Relaxed structures from a DFT study of interstitial C near the interface of SiO2 on 4H-SiC(1-100)

They can include metastable forms and reference structures, such as a clean host or a free molecule. Learned potentials proposed many of the starting structures, and made any amorphous part.

A periodic cell (C81H4O69Si112, charge -3, net moment 1 μB), relaxed in r2SCAN:
266
Lattice="12.3112 0 0 0 10.0772 0 -0.1149 0.7693 25.09" pbc="T T T"
Si 7.593 5.224 0.193
Si 4.498 5.295 0.2
C 1.433 7.194 0.225
C 4.558 7.202 0.178
H 2.996 10.041 0.178
Si 1.433 5.305 0.312
C 10.69 7.042 0.337
Si 10.693 5.154 0.356
C 7.607 7.036 0.463
Si 6.048 2.708 1.144
Si 2.984 2.801 1.133
C 6.035 4.583 1.052
C 9.111 4.556 1.145
Si 3.003 7.776 1.131
Si 6.086 7.778 1.135
Si 9.135 7.768 1.134
Si 9.14 2.714 1.222
Si 12.246 2.663 1.16
C 12.258 4.551 1.175
C 2.988 4.693 1.191
Si 12.217 7.765 1.181
C 2.995 9.646 1.202
C 12.184 9.647 1.191
C 6.111 9.668 1.184
C 9.142 9.669 1.175
Si 1.449 0.208 2.044
Si 4.543 0.221 2.039
C 1.481 2.103 2.031
C 4.503 2.119 2.016
Si 7.619 0.204 2.094
Si 10.669 0.198 2.094
C 7.589 2.102 2.067
C 10.697 2.096 2.074
Si 6.065 5.242 2.887
Si 9.138 5.243 2.917
C 6.064 7.139 2.925
C 9.173 7.138 2.936
C 12.243 7.121 2.945
C 3.003 7.159 2.926
Si 12.239 5.22 2.954
Si 3 5.271 2.96
Si 1.467 2.728 3.823
Si 4.525 2.731 3.811
Si 7.608 2.729 3.831
Si 10.696 2.726 3.837
C 1.467 4.617 3.849
C 4.54 4.62 3.816
C 7.603 4.618 3.808
C 10.686 4.613 3.822
Si 1.466 7.767 3.835
Si 4.542 7.773 3.827
Si 7.622 7.752 3.821
Si 10.699 7.752 3.836
C 7.624 9.644 3.849
C 10.689 9.643 3.848
C 1.453 9.657 3.822
C 4.543 9.664 3.818
Si 3 0.208 4.712
Si 6.08 0.205 4.718
Si 9.158 0.202 4.738
Si 12.229 0.208 4.721
C 2.996 2.105 4.706
C 6.07 2.102 4.695
C 9.155 2.102 4.719
C 12.235 2.106 4.71
Si 7.619 5.249 5.599
Si 10.698 5.25 5.608
Si 1.467 5.251 5.633
Si 4.546 5.251 5.603
C 1.473 7.146 5.617
C 4.548 7.147 5.602
C 7.628 7.14 5.602
C 10.706 7.14 5.607
Si 2.999 2.731 6.487
Si 6.081 2.725 6.472
Si 9.165 2.728 6.501
Si 12.232 2.736 6.492
C 3.012 4.622 6.509
C 6.081 4.616 6.477
C 9.166 4.617 6.49
C 12.229 4.624 6.509
Si 3.019 7.77 6.516
Si 6.091 7.764 6.506
Si 9.171 7.764 6.503
Si 12.237 7.768 6.511
C 3 9.659 6.481
C 6.091 9.652 6.482
C 9.17 9.654 6.501
C 12.229 9.658 6.483
C 4.547 2.095 7.33
C 1.448 2.117 7.359
C 7.622 2.099 7.359
C 10.707 2.113 7.399
Si 1.45 10.295 7.368
Si 4.55 10.272 7.369
Si 7.63 10.279 7.383
Si 10.706 10.289 7.402
Si 3.023 5.26 8.31
Si 6.084 5.252 8.261
Si 9.177 5.253 8.282
Si 12.234 5.263 8.306
C 6.103 7.142 8.278
C 9.186 7.144 8.272
C 12.238 7.149 8.283
C 3.032 7.151 8.29
Si 1.447 2.749 9.141
Si 4.553 2.73 9.092
Si 7.619 2.724 9.139
C 7.624 4.611 9.107
C 4.555 9.633 9.125
C 7.645 9.649 9.147
C 1.435 9.67 9.115
Si 10.716 2.743 9.2
C 1.462 4.643 9.18
C 4.577 4.612 9.179
C 10.698 4.634 9.224
Si 4.572 7.745 9.24
Si 1.476 7.79 9.159
Si 7.653 7.761 9.174
Si 10.71 7.771 9.211
C 10.713 9.664 9.171
C 3.005 2.09 9.889
C 6.069 2.079 9.962
C 9.159 2.099 10.025
Si 2.993 10.278 9.961
Si 6.089 10.273 10.013
C 12.258 2.138 10.11
Si 9.177 10.291 10.058
Si 12.238 10.309 10.093
Si 7.629 5.241 10.865
C 7.722 7.134 10.945
C 1.468 7.238 10.912
Si 4.642 5.221 11.02
Si 1.512 5.322 10.968
Si 10.714 5.3 11.046
C 4.738 7.067 10.988
C 10.716 7.182 11.009
Si 2.992 2.66 11.627
C 2.883 9.62 11.635
Si 5.996 2.62 11.746
Si 9.168 2.701 11.801
C 3.032 4.569 11.779
C 9.111 4.573 11.782
Si 6.228 7.811 11.84
C 6.158 9.667 11.752
C 9.186 9.714 11.846
Si -0.036 2.78 11.946
C 6.191 4.51 11.871
C -0.037 4.683 11.941
Si 0.01 7.847 11.857
Si 9.208 7.831 11.875
C 12.175 9.697 11.87
C 2.188 8.163 11.975
C 4.448 1.956 12.547
C 7.57 2.109 12.644
Si 3.812 7.696 12.567
C 1.545 2.021 12.66
C 10.689 2.131 12.728
Si 4.517 9.948 12.673
Si 1.495 10.153 12.657
Si 7.614 10.328 12.683
Si 10.71 10.339 12.793
O 8.676 4.948 13.158
O 12.174 7.12 13.333
Si 7.129 4.439 13.513
O 6.548 7.453 13.454
O 9.098 7.586 13.527
Si 3.11 5.114 13.552
Si 0.13 5.545 13.606
O 3.97 6.455 13.634
H 10.61 2.539 13.744
O 7.295 2.833 13.903
O 2.07 2.474 13.969
Si 3.736 2.506 14.121
H 4.719 10.018 14.149
O 1.632 5.332 14.177
O 7.659 9.715 14.208
Si 7.763 8.088 14.338
O 1.754 9.845 14.263
O 4.01 4.091 14.431
O 10.813 9.888 14.39
O 11.452 5.101 14.816
O 6.668 5.123 14.871
O 4.158 1.85 15.53
O 2.827 7.775 15.725
Si 1.794 9.042 15.651
O 7.724 7.791 15.939
O 0.273 8.534 15.932
Si 11.218 9.41 15.882
O 11.107 3.051 16.375
Si 11.377 4.65 16.351
Si 6.117 5.125 16.373
O 5.1 6.386 16.478
O 10.026 8.621 16.615
Si 4.031 7.538 16.8
O 2.29 10.066 16.829
O 11.525 0.576 16.868
Si 4.212 2.77 16.863
O 5.505 3.715 16.889
O 2.981 3.814 17.03
O 10.13 5.354 17.085
O 4.672 9.038 17.069
O 0.472 4.894 17.167
Si 8.575 8.303 17.25
O 7.411 5.222 17.307
Si 11.741 2.026 17.449
O 0.982 2.388 17.728
Si 3.639 10.145 17.736
Si 1.589 3.892 17.814
O 4.196 1.578 17.976
Si 8.812 5.472 18.021
O 7.875 9.583 18.014
O 3.344 7.127 18.222
O 8.739 7.085 18.347
O 11.05 2.261 18.889
O 8.916 4.327 19.181
O 3.32 9.584 19.231
O 1.939 4.309 19.337
Si 8.184 10.158 19.537
Si 3.568 8.011 19.568
O 9.785 9.815 19.568
O 8 1.737 19.812
O 5.091 7.815 20.045
O 12.167 8.314 20.016
Si 8.626 3.213 20.359
Si 11.368 2.22 20.479
Si 11.02 9.38 20.532
O 2.429 7.544 20.6
O 7.241 9.28 20.565
Si 1.298 4.398 20.816
O 11.764 0.707 20.896
O 0.528 5.824 20.927
O 0.245 3.187 20.969
Si 0.858 7.415 20.96
O 9.99 2.76 21.123
Si 6.284 8.051 21.138
O 7.007 6.605 21.266
O 7.843 4.117 21.483
O 10.278 8.693 21.729
O 2.478 4.186 21.936
Si 7.919 5.614 22.189
O 9.406 6.288 22.258
O 0.671 7.955 22.461
O 5.433 8.306 22.494
Si 9.551 7.844 22.868
O 2.917 8.999 23.158
O 8.144 8.356 23.322
Si 2.728 4.537 23.498
Si 1.371 8.806 23.63
Si 4.467 8.911 23.618
O 7.393 5.459 23.729
O 0.722 10.317 23.679
O 4.952 10.478 23.731
O 4.071 5.446 23.77
O 7.592 0.938 23.868
O 10.444 0.858 23.873
O 1.427 5.437 23.895
O 10.734 8.064 24.013
H 10.64 5.455 24.055
Si 11.928 1.037 24.562
Si 6.127 1.116 24.575
Si 9.022 1.203 24.597
O 2.822 3.284 24.568
O 5.889 2.726 24.76
O 12.166 2.659 24.767
O 9.057 2.83 24.815

A periodic cell (C81H4O69Si112, charge -2), relaxed in r2SCAN:
266
Lattice="12.3112 0 0 0 10.0772 0 -0.1149 0.7693 25.09" pbc="T T T"
C 4.614 7.2 0.147
Si 7.634 5.169 0.177
Si 4.538 5.285 0.172
C 7.769 7.076 0.192
C 1.497 7.191 0.234
H 3.042 10.039 0.171
Si 1.486 5.3 0.313
Si 10.756 5.15 0.35
C 10.749 7.043 0.367
C 6.085 4.583 1.042
Si 6.104 2.699 1.137
Si 3.034 2.789 1.122
C 9.159 4.548 1.122
Si 3.064 7.771 1.13
Si 6.173 7.779 1.051
Si 9.191 2.704 1.226
Si 12.301 2.658 1.159
C -0.004 4.544 1.169
C 3.043 4.684 1.177
Si 9.219 7.764 1.195
Si 12.287 7.768 1.184
C 3.05 9.639 1.193
C 12.239 9.646 1.19
C 6.175 9.662 1.156
C 9.198 9.66 1.175
Si 1.505 0.202 2.045
Si 4.599 0.211 2.025
C 1.535 2.095 2.024
C 4.559 2.109 1.997
Si 7.671 0.197 2.095
Si 10.728 0.194 2.099
C 7.64 2.094 2.065
C 10.748 2.089 2.067
C 6.159 7.125 2.842
Si 6.118 5.225 2.875
Si 9.185 5.22 2.918
Si 3.052 5.258 2.948
C 3.06 7.146 2.909
C 9.209 7.117 2.938
C 12.289 7.11 2.935
Si 12.288 5.209 2.951
Si 1.518 2.714 3.819
Si 4.576 2.718 3.8
Si 7.656 2.714 3.835
Si 10.746 2.712 3.838
C 1.517 4.604 3.832
C 4.593 4.608 3.795
C 7.65 4.603 3.798
C 10.731 4.599 3.81
Si 7.67 7.743 3.818
Si 10.748 7.74 3.836
Si 1.517 7.754 3.825
Si 4.613 7.76 3.779
C 1.503 9.643 3.816
C 4.601 9.649 3.798
C 7.673 9.632 3.845
C 10.738 9.63 3.849
Si 3.051 0.192 4.705
Si 6.126 0.195 4.717
Si 9.207 0.19 4.744
Si 12.282 0.192 4.729
C 3.05 2.088 4.69
C 6.116 2.09 4.689
C 9.204 2.089 4.716
C 12.284 2.09 4.703
C 4.611 7.131 5.548
Si 1.51 5.232 5.62
Si 4.591 5.235 5.585
Si 7.661 5.236 5.597
Si 10.74 5.234 5.603
C 1.512 7.128 5.591
C 7.672 7.128 5.589
C 10.74 7.123 5.593
Si 3.041 2.713 6.475
Si 6.121 2.715 6.471
Si 9.211 2.717 6.504
Si 12.28 2.716 6.49
C 3.058 4.601 6.481
C 6.121 4.602 6.465
C 9.206 4.606 6.483
C 12.27 4.604 6.489
Si 3.07 7.746 6.467
Si 12.273 7.746 6.499
Si 6.133 7.752 6.484
Si 9.214 7.751 6.506
C 3.047 9.636 6.47
C 6.13 9.642 6.481
C 9.213 9.642 6.507
C 12.276 9.636 6.492
C 1.498 2.072 7.339
C 4.586 2.086 7.329
C 7.663 2.092 7.356
C 10.751 2.1 7.398
Si 1.502 10.267 7.383
Si 4.582 10.264 7.369
Si 7.669 10.274 7.385
Si 10.754 10.275 7.413
Si 6.113 5.24 8.249
C 3.075 7.125 8.211
C 6.141 7.13 8.245
Si -0.031 5.232 8.298
Si 3.043 5.232 8.291
Si 9.216 5.245 8.28
C 9.221 7.137 8.28
C 12.264 7.128 8.257
Si 1.485 2.686 9.124
Si 4.579 2.719 9.096
Si 7.658 2.725 9.136
C 1.498 4.541 9.117
C 7.655 4.611 9.099
Si 1.524 7.758 9.112
C 4.589 9.619 9.125
Si 10.76 2.733 9.204
C 4.602 4.608 9.173
C 10.732 4.627 9.216
Si 4.599 7.729 9.174
Si 7.675 7.76 9.16
Si 10.758 7.758 9.221
C 1.486 9.648 9.155
C 7.676 9.649 9.15
C 10.749 9.648 9.187
C 3.048 2.043 9.917
C 6.104 2.083 9.965
C 9.193 2.101 10.025
Si 3.051 10.213 10.033
Si 6.116 10.272 10.006
C -0.019 2.097 10.111
Si -0.039 10.267 10.121
Si 9.212 10.293 10.063
C 1.791 6.989 10.671
Si 1.538 5.238 10.911
Si 7.649 5.259 10.852
C 4.699 7.13 10.946
C 7.69 7.156 10.939
Si 4.635 5.253 11.013
Si 10.754 5.29 11.049
C 10.724 7.186 11.034
Si 3.029 2.709 11.622
Si 6.052 2.692 11.726
Si 9.199 2.726 11.798
C 3.052 4.569 11.788
C 9.127 4.596 11.772
Si 6.17 7.807 11.832
C 3.064 9.568 11.801
C 6.133 9.689 11.769
Si -0.02 2.799 11.933
C 6.211 4.562 11.858
C -0.018 4.672 11.904
Si 3.093 7.648 11.922
Si 9.169 7.841 11.88
C 9.207 9.73 11.857
C 12.223 9.694 11.943
C 1.362 7.117 12.167
Si 12.085 7.841 12.196
C 1.595 2.055 12.646
C 4.509 2.087 12.603
C 7.596 2.139 12.636
Si 4.57 10.276 12.649
C 10.711 2.161 12.733
Si 1.556 10.218 12.69
Si 7.63 10.353 12.681
Si 10.729 10.387 12.823
O 8.693 4.975 13.149
O 3.732 6.836 13.311
Si 7.15 4.473 13.511
Si 3.024 5.388 13.492
O 6.392 7.517 13.464
O 8.952 7.604 13.511
Si 0.179 5.677 13.556
O 11.639 7.129 13.638
H 10.646 2.602 13.736
O 7.309 2.863 13.892
O 2.095 2.533 13.953
Si 3.736 2.775 14.127
H 4.625 9.813 14.053
O 7.592 9.755 14.208
O 1.617 5.39 14.307
Si 7.643 8.121 14.331
O 1.72 9.789 14.254
O 3.992 4.372 14.38
O 10.805 9.928 14.41
O 11.53 4.908 14.723
O 6.656 5.15 14.863
O 4.156 2.044 15.496
O 2.808 7.782 15.73
Si 1.768 9.034 15.665
O 7.637 7.821 15.929
Si 11.192 9.421 15.897
O 0.251 8.548 15.975
Si 11.362 4.633 16.274
Si 6.103 5.161 16.368
O 11.012 3.053 16.471
O 5.079 6.415 16.485
O 9.963 8.657 16.59
Si 3.992 7.544 16.814
O 2.286 10.107 16.787
O 11.504 0.573 16.896
Si 4.189 2.836 16.9
O 5.484 3.776 16.937
O 10.114 5.413 16.974
O 2.955 3.859 17.117
O 4.64 9.036 17.112
O 0.42 4.905 17.161
Si 8.518 8.331 17.218
O 7.406 5.253 17.286
Si 11.702 2.021 17.491
O 0.943 2.406 17.738
Si 3.604 10.165 17.729
Si 1.522 3.92 17.832
O 4.192 1.585 17.949
Si 8.829 5.508 17.947
O 7.792 9.618 17.961
O 3.243 7.127 18.206
O 8.715 7.115 18.315
O 11.045 2.165 18.961
O 8.943 4.356 19.12
O 3.214 9.612 19.213
O 1.802 4.332 19.378
Si 3.346 8.026 19.546
Si 8.035 10.205 19.481
O 9.61 9.805 19.616
O 7.909 1.791 19.761
O 4.829 7.768 20.136
Si 8.585 3.258 20.287
O 11.714 8.174 20.341
O 2.105 7.614 20.478
O 7.025 9.328 20.467
Si 11.289 2.174 20.553
Si 10.689 9.387 20.738
Si 1.21 4.348 20.872
O 11.549 0.652 21.063
O 9.905 2.795 21.118
O 0.202 3.095 21.056
O 0.398 5.75 21.066
Si 0.627 7.356 21.066
Si 6.118 8.078 21.055
O 6.947 6.691 21.235
O 7.794 4.197 21.398
O 2.449 4.158 21.939
O 9.687 8.981 21.933
Si 7.816 5.654 22.143
O 9.257 6.432 22.334
O 5.491 8.354 22.516
O 0.625 7.912 22.571
Si 9.385 7.897 23.058
O 2.94 8.977 23.112
Si 2.749 4.519 23.488
Si 1.41 8.801 23.648
Si 4.479 8.935 23.611
O 4.101 5.429 23.746
O 7.329 5.471 23.696
O 0.773 10.316 23.684
O 4.972 10.502 23.733
O 7.651 0.904 23.855
O 10.497 0.877 23.887
O 1.463 5.433 23.899
O 8.004 8.245 23.885
H 10.698 5.506 24.028
O 10.658 8.132 24.038
Si 11.986 1.046 24.567
Si 6.177 1.123 24.557
Si 9.073 1.212 24.602
O 2.864 3.269 24.559
O 5.967 2.733 24.741
O -0.091 2.665 24.762
O 9.082 2.834 24.81

A periodic cell (C81H4O69Si112, charge -2), relaxed in r2SCAN:
266
Lattice="12.3112 0 0 0 10.0772 0 -0.1149 0.7693 25.09" pbc="T T T"
C 4.622 7.189 0.146
Si 7.638 5.16 0.182
Si 4.546 5.274 0.171
C 7.775 7.065 0.194
C 1.507 7.181 0.232
H 3.054 10.029 0.166
Si 10.765 5.14 0.347
Si 1.495 5.29 0.311
C 10.757 7.032 0.363
C 6.092 4.572 1.044
Si 6.113 2.688 1.134
Si 3.044 2.779 1.121
C 9.168 4.537 1.118
Si 3.073 7.761 1.128
Si 6.18 7.768 1.052
Si 0 2.648 1.155
Si 9.2 2.693 1.221
C 0.005 4.534 1.165
C 3.052 4.673 1.175
Si 9.226 7.754 1.192
Si 12.296 7.758 1.18
C 3.061 9.629 1.189
C 9.207 9.65 1.171
C 12.25 9.636 1.185
C 6.185 9.652 1.153
Si 1.516 0.192 2.041
Si 4.609 0.201 2.022
C 1.544 2.084 2.02
C 4.569 2.099 1.995
Si 7.681 0.186 2.091
Si 10.739 0.184 2.095
C 7.649 2.083 2.061
C 10.758 2.078 2.061
C 6.166 7.114 2.841
Si -0.014 5.198 2.947
Si 3.061 5.248 2.946
Si 6.126 5.215 2.875
Si 9.194 5.209 2.914
C -0.012 7.1 2.93
C 3.071 7.136 2.906
C 9.216 7.106 2.933
Si 1.528 2.704 3.815
Si 4.587 2.708 3.798
Si 7.667 2.704 3.831
Si 10.756 2.701 3.832
C 1.526 4.593 3.829
C 4.602 4.598 3.795
C 7.659 4.592 3.795
C 10.74 4.588 3.804
Si 1.529 7.744 3.821
Si 4.621 7.75 3.779
Si 7.677 7.732 3.815
Si 10.756 7.729 3.827
C 1.516 9.633 3.811
C 4.612 9.639 3.794
C 7.683 9.622 3.841
C 10.749 9.619 3.843
Si -0.016 0.183 4.723
Si 3.064 0.182 4.7
Si 6.138 0.184 4.713
Si 9.219 0.179 4.739
C -0.016 2.079 4.695
C 3.061 2.078 4.687
C 6.127 2.079 4.686
C 9.214 2.077 4.71
C 4.618 7.121 5.55
Si 1.517 5.222 5.617
Si 4.6 5.225 5.584
Si 7.672 5.225 5.593
Si 10.75 5.222 5.597
C 1.525 7.118 5.586
C 7.677 7.117 5.585
C 10.745 7.112 5.579
Si -0.021 2.705 6.483
Si 3.052 2.705 6.471
Si 6.134 2.705 6.467
Si 9.224 2.704 6.497
C 3.067 4.594 6.481
C 6.132 4.592 6.46
C 9.217 4.593 6.477
C 12.278 4.591 6.483
Si 3.078 7.736 6.471
Si 6.14 7.742 6.484
Si 9.22 7.739 6.497
Si 12.278 7.736 6.478
C -0.018 9.626 6.484
C 3.064 9.627 6.466
C 6.143 9.632 6.478
C 9.226 9.63 6.5
C 1.51 2.065 7.331
C 4.599 2.079 7.324
C 7.675 2.08 7.35
C 10.763 2.084 7.389
Si 1.523 10.261 7.374
Si 4.597 10.258 7.365
Si 7.685 10.263 7.379
Si 10.769 10.258 7.407
Si 6.125 5.229 8.245
C 3.08 7.117 8.23
C 12.264 7.116 8.217
Si -0.021 5.225 8.294
Si 3.047 5.218 8.293
Si 9.228 5.231 8.274
C 6.143 7.121 8.251
C 9.222 7.122 8.263
Si 1.498 2.68 9.117
Si 4.594 2.713 9.091
Si 7.675 2.712 9.13
C 1.503 4.535 9.123
C 7.666 4.599 9.093
Si 1.503 7.755 9.086
C 1.525 9.642 9.143
C 4.612 9.615 9.124
C 7.693 9.636 9.144
Si 10.773 2.714 9.194
C 4.615 4.605 9.167
C 10.744 4.606 9.211
Si 4.603 7.731 9.17
Si 7.686 7.748 9.155
Si 10.761 7.73 9.214
C 10.772 9.626 9.177
C 3.063 2.035 9.909
C 6.118 2.079 9.96
C 9.207 2.08 10.019
Si 3.082 10.212 10.036
Si 6.141 10.271 10.002
C -0.005 2.077 10.097
Si -0.006 10.239 10.105
Si 9.236 10.27 10.055
C 1.209 7.008 10.642
Si 7.654 5.245 10.847
Si 1.45 5.258 10.934
C 7.679 7.142 10.932
Si 4.627 5.24 11.005
Si 10.741 5.276 11.042
C 4.66 7.133 10.96
C 10.673 7.152 11.009
Si 3.037 2.727 11.602
Si 6.067 2.701 11.719
C 3.033 4.602 11.736
Si 9.219 2.693 11.797
C 9.127 4.565 11.77
Si 6.19 7.814 11.823
C 3.14 9.609 11.837
C 6.158 9.698 11.769
C 9.23 9.695 11.844
Si -0.011 2.756 11.918
C 6.214 4.566 11.851
Si -0.015 7.696 11.947
Si 9.183 7.809 11.88
C -0.007 9.604 11.899
C -0.047 4.624 11.952
C 1.704 7.054 12.117
Si 3.308 7.742 12.134
C 1.609 2.043 12.625
C 4.521 2.143 12.604
C 7.607 2.129 12.631
C 10.739 2.079 12.707
Si 1.584 10.205 12.685
Si 4.626 10.35 12.668
Si 7.668 10.344 12.676
Si 10.784 10.289 12.783
O 8.696 4.966 13.143
Si 2.936 5.501 13.424
O 11.744 7.031 13.418
O 6.42 7.522 13.449
Si 7.154 4.465 13.507
O 3.834 6.899 13.498
O 8.977 7.584 13.521
Si 0.073 5.544 13.624
H 10.686 2.485 13.726
O 2.079 2.541 13.931
O 7.323 2.855 13.887
Si 3.709 2.852 14.109
H 4.686 9.88 14.071
O 7.626 9.749 14.204
O 1.731 9.763 14.25
O 3.909 4.447 14.334
O 1.552 5.395 14.3
Si 7.667 8.116 14.328
O 10.816 9.87 14.385
O 11.422 4.902 14.796
O 6.645 5.136 14.858
O 4.138 2.099 15.466
Si 1.745 9.017 15.667
O 2.767 7.758 15.762
O 7.633 7.819 15.929
Si 11.178 9.4 15.885
O 0.229 8.518 15.962
Si 11.313 4.621 16.357
Si 6.089 5.162 16.362
O 10.961 3.046 16.533
O 5.078 6.422 16.483
O 9.951 8.649 16.6
Si 3.978 7.534 16.815
O 2.255 10.098 16.785
O 11.498 0.565 16.867
Si 4.169 2.848 16.888
O 5.464 3.786 16.943
O 10.096 5.431 17.049
O 2.935 3.869 17.121
O 4.617 9.035 17.094
O 0.395 4.895 17.19
Si 8.501 8.334 17.224
O 7.391 5.251 17.285
Si 11.69 1.994 17.507
O 0.931 2.393 17.729
Si 3.582 10.161 17.716
Si 1.507 3.907 17.844
O 4.169 1.583 17.92
Si 8.787 5.518 17.988
O 7.784 9.627 17.963
O 3.252 7.114 18.218
O 8.67 7.127 18.338
O 11.053 2.12 18.984
O 8.905 4.357 19.149
O 3.207 9.609 19.205
O 1.789 4.303 19.39
Si 3.345 8.025 19.548
Si 8.031 10.198 19.488
O 9.608 9.798 19.62
O 7.9 1.781 19.777
O 4.826 7.773 20.145
Si 8.568 3.245 20.309
O 11.708 8.161 20.347
O 2.101 7.613 20.476
O 7.028 9.314 20.472
Si 11.284 2.155 20.578
Si 10.681 9.373 20.746
Si 1.204 4.333 20.887
O 9.898 2.786 21.126
O 0.193 3.083 21.079
O 0.4 5.74 21.071
Si 0.626 7.346 21.07
Si 6.12 8.066 21.059
O 11.539 10.712 21.091
O 6.944 6.673 21.232
O 7.778 4.174 21.426
O 2.452 4.143 21.942
O 9.672 8.962 21.931
Si 7.806 5.64 22.152
O 9.251 6.413 22.338
O 5.503 8.337 22.524
O 0.629 7.903 22.574
Si 9.381 7.879 23.06
O 2.95 8.965 23.108
Si 2.758 4.507 23.489
Si 1.421 8.791 23.646
Si 4.488 8.924 23.612
O 4.11 5.418 23.744
O 7.32 5.465 23.703
O 0.785 10.306 23.681
O 4.981 10.491 23.73
O 7.66 0.893 23.851
O 10.507 0.866 23.884
O 1.472 5.423 23.897
O 8.003 8.23 23.887
H 10.708 5.495 24.025
O 10.659 8.12 24.033
Si 11.996 1.036 24.564
Si 6.186 1.112 24.554
Si 9.083 1.201 24.599
O 2.874 3.258 24.558
O 5.976 2.723 24.738
O -0.081 2.655 24.757
O 9.09 2.824 24.805
